Relaxed point defects in CaNi2As2 (I4/mmm)

Each is one defect in a periodic cell, named by the atoms that it adds and removes. Nearby atoms may have rearranged, and its site needn't be the most stable one. Unless it was free, the lattice is the bulk crystal's, which may come from another functional.

One interstitial H atom (As16Ca8HNi16), relaxed in r2SCAN with the lattice free:
41
Lattice="-8.1245 0 0 0 -8.1616 0 0 0 9.9177" pbc="T T T"
As -6.057 -6.12 1.265
As -2.054 -6.12 1.265
As -6.107 -2.039 1.339
As -2.004 -2.039 1.339
Ni -8.118 -6.12 2.314
Ni -6.087 -8.149 2.463
Ni -2.024 -8.149 2.463
Ni -4.056 -6.12 2.478
Ni -6.087 -4.091 2.463
Ni -2.024 -4.091 2.463
Ni -4.056 -2.039 2.477
Ni -8.118 -2.039 2.676
As -4.056 -8.161 3.633
As -8.118 -8.023 3.6
As -8.118 -4.216 3.6
As -4.056 -4.079 3.633
H -8.118 -2.039 4.182
Ca -6.075 -6.12 4.957
Ca -2.036 -6.12 4.957
Ca -6.039 -2.039 4.968
Ca -2.073 -2.039 4.968
As -8.118 -8.151 6.264
As -8.118 -4.089 6.264
As -4.056 -4.077 6.278
As -4.056 0 6.278
Ni -8.118 -6.12 7.421
Ni -4.056 -6.12 7.423
Ni -6.092 -4.075 7.435
Ni -2.019 -4.075 7.435
Ni -8.118 -2.039 7.406
Ni -6.092 -0.003 7.435
Ni -2.019 -0.003 7.435
Ni -4.056 -2.039 7.45
As -6.085 -6.12 8.581
As -2.026 -6.12 8.581
As -6.097 -2.039 8.599
As -2.015 -2.039 8.599
Ca -8.118 -4.055 9.91
Ca -4.056 -4.062 9.909
Ca -8.118 -0.022 9.91
Ca -4.056 -0.016 9.909
